Relaxed crystal structures

HfV2 (Imma), relaxed in PBE:
{"group": "Imma", "cell": {"a": 5.01, "b": 5.218, "c": 7.509}, "sites": [["Hf", "4e", 0, 0.25, 0.876], ["V", "4b", 0, 0, 0.5], ["V", "4c", 0.25, 0.25, 0.25]]}

Sc3Hf (P63/mmc), relaxed in PBE:
{"group": "P6_3/mmc", "cell": {"a": 6.566, "c": 5.103}, "sites": [["Hf", "2c", "1/3", "2/3", 0.25], ["Sc", "6h", 0.8304, 0.6608, 0.25]]}

HfVSi (I4/mmm), relaxed in PBE:
{"group": "I4/mmm", "cell": {"a": 3.677, "c": 14.243}, "sites": [["Hf", "4e", 0, 0, 0.3226], ["V", "4c", 0, 0.5, 0], ["Si", "4e", 0, 0, 0.1266]]}

ScHfNi (Fmmm), relaxed in PBE:
{"group": "Fmmm", "cell": {"a": 8.833, "b": 9.46, "c": 5.278}, "sites": [["Hf", "8g", 0.1716, 0, 0], ["Sc", "8h", 0, 0.3419, 0], ["Ni", "8f", 0.25, 0.25, 0.25]]}

HfV2 (R-3m), relaxed in PBE:
{"group": "R-3m", "cell": {"a": 5.233, "c": 37.111}, "sites": [["Hf", "6c", 0, 0, 0.0417], ["Hf", "6c", 0, 0, 0.1809], ["Hf", "6c", 0, 0, 0.2641], ["V", "9e", 0.5, 0, 0], ["V", "18h", 0.5045, 0.4955, 0.222], ["V", "6c", 0, 0, 0.3898], ["V", "3b", 0, 0, 0.5]]}

Hf2TiV3 (P63/mmc), relaxed in PBE:
{"group": "P6_3/mmc", "cell": {"a": 5.17, "c": 8.75}, "sites": [["Hf", "4f", "1/3", "2/3", 0.0657], ["Ti", "2a", 0, 0, 0], ["V", "6h", 0.8274, 0.6548, 0.25]]}

Sc3Hf (P-6m2), relaxed in PBE:
{"group": "P-6m2", "cell": {"a": 3.274, "c": 10.337}, "sites": [["Hf", "1a", 0, 0, 0], ["Sc", "1b", 0, 0, 0.5], ["Sc", "2h", "1/3", "2/3", 0.2424]]}
